Relaxed surfaces of In2Ge2S5 (Pna21)

Miller indices refer to the conventional cell with roughly a = 12.7 Å, b = 6.5 Å, c = 11.2 Å. A slab's termination, or an adsorbate's site, needn't be the most stable one. Unless it was free, the lattice is the bulk crystal's, which may come from another functional.

A (100) slab (8 Ge, 8 In and 20 S atoms), relaxed in r2SCAN with the first 12 atoms held:
36
Lattice="6.5375 0 0 0 11.4391 0 0 0 28.0685" pbc="T T F"
In 4.414 5.672 11.771
S 3.088 3.562 11.871
Ge 6.33 0.602 13.512
S 1.104 8.376 13.54
Ge 3.498 8.868 13.808
S 2.182 0.876 13.971
S 4.355 6.596 14.098
Ge 3.04 3.148 14.26
S 5.433 2.657 14.529
Ge 0.207 6.322 14.556
S 3.45 9.281 16.197
In 2.123 11.392 16.298
S 1.194 0.741 7.53
Ge 3.599 0.26 7.689
S 4.481 2.484 8.142
Ge 0.361 2.751 8.542
S 6.331 8.915 9.837
In 0.974 10.965 9.772
S 3.468 11.022 10.1
S 3.393 7.108 10.152
In 4.267 1.861 10.585
S 0.213 1.703 10.829
In 1.221 7.446 11.157
S 0.282 5.304 12.084
S 6.255 11.023 15.985
In 5.316 1.727 16.911
S 6.324 7.423 17.24
In 2.271 7.581 17.484
S 3.144 1.388 17.917
S 3.07 5.303 17.969
S 0.207 3.195 18.231
In 5.564 5.246 18.296
Ge 6.177 8.47 19.527
S 2.057 8.203 19.926
Ge 2.939 5.979 20.379
S 5.344 6.46 20.538

A (010) slab (16 Ge, 16 In and 40 S atoms), relaxed in r2SCAN with the first 28 atoms held:
72
Lattice="11.4391 0 0 0 12.6843 0 0 0 26.437" pbc="T T F"
Ge 6.322 0.522 11.377
S 3.562 4.179 11.403
Ge 3.148 6.568 11.355
S 5.288 9.778 11.427
S 1.728 10.028 11.486
S 7.448 2.656 11.682
S 11.007 2.906 11.741
Ge 8.868 6.116 11.813
S 9.281 8.505 11.765
Ge 0.602 12.162 11.792
In 1.82 2.863 12.605
S 2.657 0.495 12.688
In 5.672 4.079 12.729
S 6.596 6.406 12.67
S 2.657 6.837 13.749
In 5.672 10.421 13.708
S 6.596 0.064 13.767
In 1.82 9.205 13.832
Ge 0.602 5.82 14.645
Ge 8.868 12.458 14.624
S 9.281 2.163 14.672
S 11.007 9.248 14.696
S 7.448 8.998 14.755
S 5.288 3.436 15.01
S 1.728 3.686 14.951
S 3.562 10.521 15.034
Ge 3.148 0.226 15.082
Ge 6.322 6.864 15.06
S 3.324 10.997 6.826
In 2.154 9.159 7.774
In 5.476 10.91 7.839
S 6.428 0.435 7.955
S 3.16 6.958 7.956
S 11.216 9.134 8.12
S 9.348 2.204 8.178
Ge 1.062 5.885 8.247
S 1.891 3.587 8.289
S 6.915 8.987 8.256
Ge 8.674 12.533 8.292
S 5.46 4.335 8.354
Ge 3.881 2.789 9.265
In 7.639 3.556 9.344
Ge 5.738 6.626 9.402
In 0.099 2.162 9.491
S 8.182 5.991 9.518
S 1.127 12.66 9.59
In 11.398 8.568 10.466
In 7.569 9.817 10.525
S 0.887 6.232 10.681
S 8.442 12.17 10.732
S 8.442 5.828 15.705
S 0.887 12.574 15.756
In 7.569 3.475 15.912
In 11.398 2.226 15.971
S 1.127 6.318 16.847
In 0.099 8.505 16.946
S 8.182 12.333 16.919
Ge 5.738 0.284 17.035
In 7.639 9.898 17.093
Ge 3.881 9.131 17.172
Ge 8.674 6.19 18.145
S 1.891 9.929 18.148
S 5.46 10.677 18.083
S 6.915 2.644 18.181
Ge 1.062 12.227 18.19
S 11.216 2.792 18.317
S 9.348 8.546 18.259
S 3.16 0.616 18.481
S 6.428 6.777 18.482
In 5.476 4.568 18.598
In 2.154 2.817 18.663
S 3.324 4.655 19.611

A (011) slab (16 Ge, 16 In and 40 S atoms), relaxed in r2SCAN with the first 26 atoms held:
72
Lattice="12.6843 0 0 0 13.1755 0 0 0 25.2614" pbc="T T F"
S 3.686 5.036 11.029
S 2.656 11.624 11.029
In 4.079 0.509 11.057
In 2.263 7.097 11.057
S 12.621 6.266 11.464
S 6.406 12.854 11.464
Ge 0.226 3.868 11.847
Ge 6.116 10.456 11.847
In 10.421 0.995 11.906
In 8.606 7.582 11.906
S 10.521 3.485 12.01
S 8.505 10.073 12.01
S 0.064 0.222 12.415
S 6.278 6.81 12.415
S 3.436 1.975 12.846
S 2.906 8.562 12.846
Ge 6.864 1.102 13.403
Ge 12.162 7.69 13.403
S 10.028 6.56 13.696
S 8.998 13.148 13.696
Ge 6.568 5.263 14.287
Ge 12.458 11.85 14.287
S 4.179 4.927 14.534
S 2.163 11.515 14.534
In 3.479 0.449 14.713
In 2.863 7.036 14.713
S 1.497 4.668 7.185
S 4.845 11.256 7.185
S 10.382 3.681 7.727
S 8.644 10.269 7.727
Ge 12.288 4.677 8.411
Ge 6.739 11.265 8.411
S 4.059 1.571 8.858
S 2.283 8.159 8.858
In 2.753 3.604 9.056
In 3.589 10.192 9.056
Ge 7.262 0.52 9.29
Ge 11.764 7.108 9.29
S 9.619 0.111 9.753
S 0.394 2.946 9.801
In 9.229 4.156 9.845
S 9.408 6.698 9.753
S 5.949 9.534 9.801
In 9.798 10.744 9.845
Ge 5.915 5.683 10.219
Ge 0.427 12.271 10.219
S 6.969 3.642 10.628
S 12.057 10.23 10.628
S 0.464 6.314 15.171
S 5.878 12.902 15.171
S 9.518 3.487 15.411
S 9.508 10.075 15.411
In 9.893 1.12 15.746
In 9.134 7.708 15.746
Ge 0.666 2.476 15.751
Ge 5.676 9.063 15.751
S 12.222 0.305 16.091
S 6.805 6.893 16.091
In 4.316 3.418 16.415
In 2.026 10.006 16.415
S 2.728 1.602 16.813
S 3.614 8.19 16.813
In 11.034 4.547 16.877
In 7.992 11.135 16.877
S 6.5 2.994 17.19
S 12.526 9.582 17.19
Ge 6.138 0.72 17.504
Ge 0.204 7.308 17.504
S 8.515 0.218 17.678
S 10.511 6.806 17.678
S 0.158 3.358 17.847
S 6.184 9.946 17.847

A (401) slab (32 Ge, 32 In and 80 S atoms), relaxed in r2SCAN with the first 52 atoms held:
144
Lattice="6.5375 0 0 0 47.4821 0 0 0 26.5347" pbc="T T F"
S 0.098 22.727 11.526
S 3.171 46.468 11.526
Ge 3.04 12.303 11.627
Ge 0.229 36.044 11.627
S 5.433 11.757 11.754
S 4.373 35.498 11.754
S 6.439 4.773 12.061
S 3.45 6.672 12.076
S 3.367 28.514 12.061
S 6.357 30.413 12.076
S 3.112 2.484 12.236
S 0.157 26.225 12.236
S 1.104 17.533 12.329
S 2.164 41.274 12.329
S 4.355 15.668 12.391
S 5.451 39.409 12.391
S 0.181 0.622 12.491
S 3.088 24.363 12.491
In 2.123 8.679 12.737
Ge 3.498 17.935 12.719
In 1.145 32.42 12.737
Ge 6.309 41.676 12.719
Ge 0.207 15.282 12.76
Ge 3.061 39.023 12.76
In 2.248 4.642 12.879
In 1.021 28.383 12.879
In 5.392 2.682 12.958
In 4.414 26.423 12.958
S 6.381 8.137 13.253
Ge 6.33 21.073 13.282
S 3.426 31.878 13.253
Ge 3.476 44.814 13.282
In 5.516 10.318 13.813
S 2.182 21.214 13.797
In 4.29 34.059 13.813
S 1.086 44.955 13.797
S 3.171 10.01 14.582
S 0.098 33.751 14.582
Ge 3.04 23.326 14.683
Ge 0.229 47.067 14.683
S 5.433 22.781 14.81
S 4.373 46.522 14.81
S 6.439 15.797 15.117
S 3.45 17.695 15.132
S 3.367 39.538 15.117
S 6.357 41.437 15.132
S 3.112 13.507 15.292
S 0.157 37.248 15.292
S 5.451 2.95 15.447
S 2.164 4.816 15.385
S 4.355 26.692 15.447
S 1.104 28.557 15.385
Ge 2.842 23.051 7.448
Ge 0.427 46.792 7.448
S 0.642 22.94 7.65
S 2.627 46.681 7.65
S 0.209 10.74 8.047
S 3.059 34.481 8.047
S 3.281 17.361 8.744
S 6.525 41.102 8.744
S 4.323 4.89 9.138
S 5.484 28.631 9.138
S 1.048 6.947 9.223
S 6.179 19.26 9.221
S 2.221 30.688 9.223
S 3.628 43.001 9.221
S 5.386 1.709 9.28
In 5.855 12.547 9.289
S 3.377 21.588 9.314
S 4.42 25.45 9.28
In 3.951 36.288 9.289
S 6.429 45.329 9.314
S 3.403 13.171 9.386
S 0.084 14.999 9.449
S 6.404 36.912 9.386
S 3.185 38.74 9.449
In 0.84 21.332 9.527
In 2.428 45.073 9.527
Ge 3.334 2.735 9.552
Ge 0.184 4.722 9.58
Ge 6.472 26.476 9.552
Ge 3.084 28.463 9.58
Ge 3.394 7.069 9.658
Ge 6.413 30.81 9.658
In 1.129 17.453 9.78
In 2.14 41.194 9.78
Ge 0.109 9.333 9.939
In 4.227 15.496 9.88
Ge 3.16 33.074 9.939
In 5.579 39.237 9.88
In 4.434 23.419 10.627
In 5.372 47.16 10.627
S 2.384 10.093 10.737
S 0.885 33.834 10.737
Ge 6.238 5.235 15.536
Ge 3.568 28.976 15.536
S 0.185 11.615 15.622
S 3.084 35.356 15.622
Ge 2.986 2.574 15.836
Ge 0.282 26.315 15.836
In 5.479 13.698 15.89
In 2.308 19.811 15.907
In 4.327 37.439 15.89
In 0.96 43.552 15.907
In 2.277 15.742 16.051
In 0.991 39.483 16.051
S 6.466 19.303 16.29
S 3.34 43.044 16.29
Ge 3.54 8.569 16.484
Ge 6.266 32.31 16.484
In 5.406 21.52 17.029
In 4.401 45.261 17.029
S 1.255 8.547 17.084
S 2.014 32.288 17.084
Ge 6.033 17.212 17.451
Ge 3.773 40.953 17.451
Ge 2.931 12.613 17.748
Ge 0.338 36.354 17.748
S 3.2 20.959 17.806
S 0.069 44.7 17.806
S 6.012 5.133 17.898
S 3.978 10.478 17.899
S 3.794 28.874 17.898
S 5.828 34.219 17.899
Ge 6.224 11.255 18.03
Ge 3.583 34.996 18.03
S 3.2 3.151 18.143
S 0.069 26.892 18.143
S 1.528 16.484 18.225
S 1.74 40.225 18.225
S 5.103 13.518 18.338
S 4.703 37.259 18.338
S 0.2 22.937 18.503
S 3.069 46.678 18.503
In 1.215 6.75 18.629
In 2.054 30.491 18.629
In 4.435 1.1 18.851
In 5.371 24.841 18.851
In 0.914 3.566 19.286
In 2.355 27.307 19.286
S 6.502 1.454 19.981
S 3.304 25.195 19.981
S 1.843 5.519 20.548
S 1.426 29.26 20.548
